Relaxed surfaces of FeSb2 (Pnnm)

Miller indices refer to the conventional cell with roughly a = 5.8 Å, b = 6.5 Å, c = 3.2 Å. A slab's termination, or an adsorbate's site, needn't be the most stable one. Unless it was free, the lattice is the bulk crystal's, which may come from another functional.

A (101) slab with H added as an adsorbate (6 Fe, 1 H and 12 Sb atoms, net moment 0.5 μB), relaxed in r2SCAN with the first 10 atoms held:
19
Lattice="6.5358 0 0 -0.0401 6.6273 0 0 0 21.3078" pbc="T T F"
Sb 5.627 0.175 6.099
Sb 4.235 3.495 6.113
Sb 2.359 1.464 6.859
Sb 0.944 4.783 6.861
Fe 6.485 2.484 6.991
Fe 3.346 5.802 6.999
Sb 5.572 1.16 9.024
Sb 4.246 4.481 9.037
Fe 3.288 0.205 9.404
Fe 0 3.519 9.404
Sb 2.309 2.55 9.74
Sb 0.951 5.862 9.857
Fe 3.235 1.346 11.846
Sb 5.648 2.376 11.892
Sb 4.218 5.684 11.935
Fe 0.054 4.677 12.067
Sb 1.001 0.363 12.746
Sb 2.363 3.662 12.659
H 6.059 4.07 13.384

A (101) slab with CH3 added as an adsorbate (1 C, 6 Fe, 3 H and 12 Sb atoms, net moment 0.5 μB), relaxed in r2SCAN with the first 10 atoms held:
22
Lattice="6.5358 0 0 -0.0401 6.6273 0 0 0 21.3078" pbc="T T F"
Sb 5.627 0.175 6.099
Sb 4.235 3.495 6.113
Sb 2.359 1.464 6.859
Sb 0.944 4.783 6.861
Fe 6.485 2.484 6.991
Fe 3.346 5.802 6.999
Sb 5.572 1.16 9.024
Sb 4.246 4.481 9.037
Fe 3.288 0.205 9.404
Fe 0 3.519 9.404
Sb 2.289 2.53 9.652
Sb 0.971 5.869 9.796
Fe 3.135 1.341 11.757
Sb 5.545 2.337 11.926
Fe -0.006 4.649 11.894
Sb 4.149 5.681 11.937
Sb 0.917 0.337 12.696
Sb 2.27 3.637 12.74
C 2.615 3.667 14.889
H 3.653 3.403 15.079
H 1.954 2.933 15.347
H 2.397 4.662 15.272

A (101) slab (6 Fe and 12 Sb atoms, net moment 0.1 μB), relaxed in r2SCAN with the first 10 atoms held:
18
Lattice="6.5358 0 0 -0.0401 6.6273 0 0 0 21.3078" pbc="T T F"
Sb 5.627 0.175 6.099
Sb 4.235 3.495 6.113
Sb 2.359 1.464 6.859
Sb 0.944 4.783 6.861
Fe 6.485 2.484 6.991
Fe 3.346 5.802 6.999
Sb 5.572 1.16 9.024
Sb 4.246 4.481 9.037
Fe 3.288 0.205 9.404
Fe 0 3.519 9.404
Sb 2.294 2.554 9.768
Sb 0.965 5.876 9.778
Fe 3.194 1.235 11.808
Fe 0.056 4.554 11.817
Sb 5.596 2.256 11.951
Sb 4.18 5.572 11.953
Sb 0.952 0.235 12.706
Sb 2.305 3.544 12.698

A (101) slab with N added as an adsorbate (6 Fe, 1 N and 12 Sb atoms, net moment 0.8 μB), relaxed in r2SCAN with the first 10 atoms held:
19
Lattice="6.5358 0 0 -0.0401 6.6273 0 0 0 21.3078" pbc="T T F"
Sb 5.627 0.175 6.099
Sb 4.235 3.495 6.113
Sb 2.359 1.464 6.859
Sb 0.944 4.783 6.861
Fe 6.485 2.484 6.991
Fe 3.346 5.802 6.999
Sb 5.572 1.16 9.024
Sb 4.246 4.481 9.037
Fe 3.288 0.205 9.404
Fe 0 3.519 9.404
Sb 0.959 5.876 9.747
Sb 2.292 2.57 9.851
Fe 3.108 1.243 11.835
Fe 6.449 4.656 11.792
Sb 3.988 5.576 11.89
Sb 5.593 2.151 11.992
Sb 0.94 0.206 12.816
N 0.254 3.5 13.132
Sb 2.33 3.332 13.188

A (101) slab (8 Fe and 16 Sb atoms, net moment 0.1 μB), relaxed in r2SCAN:
24
Lattice="6.5358 0 0 -0.0401 6.6273 0 0 0 24.2343" pbc="T T F"
Sb 4.213 3.157 7.132
Sb 5.627 6.476 7.111
Fe 6.485 2.131 8.014
Fe 3.365 5.448 8.018
Sb 2.438 1.172 8.226
Sb 0.871 4.491 8.212
Sb 5.597 1.245 10.205
Sb 4.235 4.567 10.216
Fe 3.268 0.295 10.659
Fe 0.038 3.608 10.654
Sb 2.373 2.619 11.21
Sb 0.902 5.942 11.206
Sb 5.634 2.855 13.028
Sb 4.163 6.177 13.024
Fe 3.308 1.874 13.575
Fe 6.497 5.188 13.581
Sb 0.979 0.924 14.03
Sb 2.301 4.23 14.018
Sb 4.138 0.997 16.009
Sb 5.665 4.306 16.023
Fe 0.091 0.038 16.221
Fe 3.171 3.348 16.217
Sb 0.909 2.321 17.124
Sb 2.323 5.639 17.103

A (001) slab (16 Fe and 32 Sb atoms, net moment 0.5 μB), relaxed in r2SCAN:
48
Lattice="5.6801 0 0 0.0923 13.0713 0 0 0 27.9382" pbc="T T F"
Sb 0.887 2.82 6.83
Sb 3.808 3.933 7.136
Fe 0.688 0.633 8.384
Sb 3.671 0.365 8.594
Sb 1.475 11.296 8.628
Sb 3.729 6.616 8.716
Fe 2.45 2.641 8.936
Sb 1.311 5.027 9.006
Fe 2.579 9.017 9.198
Fe 5.488 12.503 10.365
Sb 4.381 10.175 10.536
Sb 4.174 3.595 10.631
Sb 0.673 8.133 10.627
Sb 0.722 1.781 10.721
Fe 5.277 5.855 10.651
Sb 3.592 0.338 12.142
Fe 2.539 9.176 12.139
Sb 1.481 11.528 12.141
Fe 2.492 2.65 12.316
Sb 1.397 4.963 12.311
Sb 3.595 6.837 12.262
Sb 0.837 8.281 13.887
Sb 4.237 10.072 13.883
Fe 5.393 12.452 13.901
Fe 5.347 5.917 14.037
Sb 0.791 1.746 14.052
Sb 4.191 3.537 14.055
Fe 2.538 9.186 15.622
Sb 1.443 11.499 15.627
Sb 3.549 0.302 15.676
Fe 2.493 2.64 15.799
Sb 1.435 4.993 15.797
Sb 3.638 6.874 15.796
Sb 0.768 8.317 17.217
Sb 0.627 1.598 17.312
Sb 4.22 10.131 17.307
Fe 5.323 12.39 17.288
Sb 4.335 3.64 17.403
Fe 5.442 5.967 17.573
Fe 2.533 2.481 18.74
Sb 1.357 11.562 18.932
Fe 2.496 9.176 19.002
Sb 3.682 0.08 19.222
Sb 1.429 4.76 19.31
Sb 3.717 6.901 19.344
Fe 0.734 7.169 19.554
Sb 3.854 10.468 20.803
Sb 0.933 9.356 21.108

A (012) slab (14 Fe and 28 Sb atoms, net moment 1.4 μB), relaxed in r2SCAN with the first 16 atoms held:
42
Lattice="5.6801 0 0 0.0923 13.5099 0 0 0 25.4851" pbc="T T F"
Fe 0.092 11.784 10.684
Sb 3.987 5.95 10.925
Sb 1.157 0.565 11.283
Fe 2.909 8.191 11.51
Sb 4.569 2.306 11.738
Sb 1.832 10.431 12.096
Fe 0.046 4.597 12.336
Sb 4.033 12.273 12.577
Sb 1.203 6.888 12.935
Fe 2.863 1.004 13.162
Sb 4.616 8.63 13.39
Sb 1.786 3.245 13.747
Fe 0.092 10.921 13.988
Sb 3.987 5.087 14.229
Sb 1.249 13.212 14.586
Fe 2.909 7.328 14.814
Sb 1.579 4.834 7.001
Sb 2.439 2.038 7.209
Sb 3.878 6.456 7.718
Sb 4.988 2.634 8.469
Fe 2.934 8.837 8.48
Sb 1.713 11.23 8.599
Fe 0.828 0.268 8.683
Fe 5.696 5.258 9.064
Sb 4.032 13.004 9.196
Sb 1.082 7.58 9.677
Fe 2.875 1.808 9.835
Sb 4.718 9.522 10.163
Sb 1.784 4.106 10.481
Sb 4.594 1.488 14.994
Sb 1.889 9.578 15.41
Fe 0.053 3.789 15.612
Sb 3.965 11.515 15.878
Sb 1.138 6.097 16.275
Fe 2.844 0.335 16.48
Fe 3.686 5.317 16.84
Sb 4.532 7.869 16.908
Sb 2.145 2.971 17.033
Fe 0.106 10.242 17.108
Sb 1.094 12.635 17.815
Sb 5.285 3.553 18.265
Sb 4.412 0.767 18.536

A (112) slab (14 Fe and 28 Sb atoms, net moment 1.4 μB), relaxed in r2SCAN:
42
Lattice="8.6288 0 0 -1.2114 9.2573 0 0 0 25.1882" pbc="T T F"
Sb 1.866 0.781 7.561
Sb 0.973 7.033 7.634
Sb 6.758 0.26 7.97
Fe 4.321 1.184 8.486
Sb 4.629 3.686 8.572
Sb 7.579 3.672 8.589
Fe 3.427 6.167 8.563
Sb 5.805 6.833 8.952
Fe 0.004 1.36 9.285
Fe -0.55 5.985 9.505
Sb 1.73 5.12 10.054
Sb 2.662 8.566 10.126
Sb -0.182 8.373 10.329
Sb 1.847 2.412 10.686
Fe 4.341 1.932 10.793
Fe 3.732 6.476 11.027
Sb 6.806 1.265 11.117
Sb 7.539 4.746 11.703
Sb 4.724 4.261 11.942
Sb 5.543 7.82 12.223
Fe 0 2.519 12.594
Fe -0.606 7.148 12.594
Sb 1.874 6.475 12.965
Sb 3.905 0.777 13.246
Sb 1.089 0.292 13.485
Sb 1.823 3.773 14.071
Fe 3.686 7.819 14.161
Fe 4.288 3.106 14.396
Sb 6.782 2.626 14.502
Sb 7.6 5.922 14.859
Sb 4.756 5.729 15.062
Sb 5.687 9.175 15.134
Fe -0.661 8.31 15.683
Fe -0.004 3.678 15.903
Sb 1.613 7.462 16.236
Sb 1.049 1.366 16.599
Sb 4 1.352 16.617
Fe 3.99 8.128 16.625
Fe 4.308 3.854 16.702
Sb 1.871 4.778 17.218
Sb 6.763 4.257 17.628
Sb 6.445 7.262 17.555

A (011) slab (16 Fe and 32 Sb atoms, net moment 2 μB), relaxed in r2SCAN with the first 20 atoms held:
48
Lattice="7.374 0 0 -0.0711 11.36 0 0 0 26.4097" pbc="T T F"
Sb 0.525 1.114 11.024
Sb 4.254 1.72 11.048
Sb 0.489 6.794 11.024
Sb 4.218 7.4 11.048
Fe 6.3 2.81 12.12
Fe 2.595 5.65 12.12
Fe 6.264 8.49 12.12
Fe 2.56 11.33 12.12
Sb 0.972 3.9 13.193
Sb 4.701 4.507 13.217
Sb 0.936 9.58 13.193
Sb 4.665 10.187 13.217
Sb 6.318 1.104 14.05
Sb 2.673 1.71 14.074
Sb 6.282 6.784 14.05
Sb 2.637 7.39 14.074
Fe 4.719 2.8 15.147
Fe 1.014 5.64 15.147
Fe 4.683 8.48 15.147
Fe 0.978 11.32 15.147
Sb 0.372 10.391 7.247
Sb 4.08 9.439 7.276
Sb 2.215 1.148 7.921
Sb 6.072 1.283 7.867
Sb 2.335 7.177 7.863
Sb 5.882 7.306 7.875
Fe 0.523 2.75 9.043
Fe 4.194 5.768 9.063
Fe 0.448 8.507 9.079
Fe 4.122 11.343 9.103
Sb 2.63 3.965 10.051
Sb 6.286 4.493 10.108
Sb 2.537 9.591 10.165
Sb 6.213 10.224 10.196
Sb 6.822 3.816 16.141
Sb 3.165 4.592 16.16
Sb 2.932 9.936 16.339
Sb 6.657 9.781 16.356
Fe 3.152 7.23 16.626
Fe 6.971 1.234 16.65
Sb 4.431 1.074 17.141
Sb 0.651 7.219 17.332
Fe 3.439 3.163 18.298
Fe 6.82 5.206 18.344
Sb 1.446 1.411 18.469
Sb 4.266 5.902 18.646
Sb 6.159 2.781 19.154
Sb 1.66 4.438 19.61
